Relaxed structures from a DFT study of these cases:
- solid W(C5H12N2S)(CO)5 (C5H12N2S has SMILES CN(C)C(=S)N(C)C); molecular crystal, 4 formula units per primitive cell
- gaseous W(C5H12N2S)(CO)5 (C5H12N2S has SMILES CN(C)C(=S)N(C)C); 4 formula units per primitive cell

They can include metastable forms, forms that only their symmetry keeps from distorting, and reference structures, such as a clean host or a free molecule. Many lattices were held, and may come from another functional.

The crystal (W(C5H12N2S)(CO)5), relaxed in rev-vdW-DF2 with the lattice free:
{"group": "P2_1/c", "cell": {"a": 9.727, "b": 10.615, "c": 14.354, "beta": 109.02}, "sites": [["C", "4e", 0.0449, 0.1652, 0.9528], ["C", "4e", 0.083, 0.2057, 0.7935], ["C", "4e", 0.1234, 0.5753, 0.7004], ["C", "4e", 0.1849, 0.5475, 0.9811], ["C", "4e", 0.2277, 0.6269, 0.173], ["C", "4e", 0.2445, 0.2428, 0.0971], ["C", "4e", 0.2982, 0.111, 0.9715], ["C", "4e", 0.3644, 0.7438, 0.9474], ["C", "4e", 0.4226, 0.668, 0.65], ["C", "4e", 0.4802, 0.5893, 0.1103], ["H", "4e", 0.0025, 0.2484, 0.7283], ["H", "4e", 0.0902, 0.5042, 0.7449], ["H", "4e", 0.1461, 0.1352, 0.7682], ["H", "4e", 0.1552, 0.2198, 0.3351], ["H", "4e", 0.1579, 0.1995, 0.6083], ["H", "4e", 0.1674, 0.5278, 0.6485], ["H", "4e", 0.2079, 0.6354, 0.7502], ["H", "4e", 0.2465, 0.037, 0.9183], ["H", "4e", 0.285, 0.1758, 0.1589], ["H", "4e", 0.3358, 0.1966, 0.5959], ["H", "4e", 0.3577, 0.1761, 0.9385], ["H", "4e", 0.3769, 0.0674, 0.0369], ["N", "4e", 0.0042, 0.1487, 0.8541], ["N", "4e", 0.1887, 0.1765, 0.0031], ["O", "4e", 0.1176, 0.0362, 0.4361], ["O", "4e", 0.1837, 0.5834, 0.2323], ["O", "4e", 0.403, 0.732, 0.3806], ["O", "4e", 0.4085, 0.0349, 0.363], ["O", "4e", 0.4981, 0.0939, 0.8005], ["S", "4e", 0.0768, 0.6668, 0.4826], ["W", "4e", 0.301, 0.692, 0.0635]]}

A free molecule (10 C, 12 H, 2 N, 5 O, 1 S and 1 W atoms), relaxed in rev-vdW-DF2:
31
pbc="F F F"
H 1.342 -1.695 2.746
H 1.708 -3.16 1.78
H 3.005 -1.998 2.178
H 2.357 -1.035 -1.271
H 2.96 -2.51 -0.442
H 3.639 -0.903 -0.034
H -0.625 1.484 1.841
H -1.419 0.326 2.961
H -2.142 0.665 1.361
H -0.489 -2.582 0.843
H -2.05 -1.814 1.229
H -0.92 -2.237 2.551
O -2.978 2.704 -3.93
O -2.685 -0.736 -1.13
O -2.421 3.571 0.393
O 0.924 4.377 -2.518
O 0.663 0.059 -4.001
C -2.187 2.374 -3.134
C -2.006 0.189 -1.352
C -1.834 2.92 -0.376
C 0.294 3.44 -2.239
C 0.119 0.699 -3.195
S 1.086 1.101 -0.21
C 0.748 -0.33 0.659
N 1.687 -1.316 0.702
N -0.399 -0.543 1.357
C 1.938 -2.091 1.916
C 2.721 -1.442 -0.321
C -1.192 0.549 1.904
C -0.988 -1.871 1.512
W -0.854 1.807 -1.779
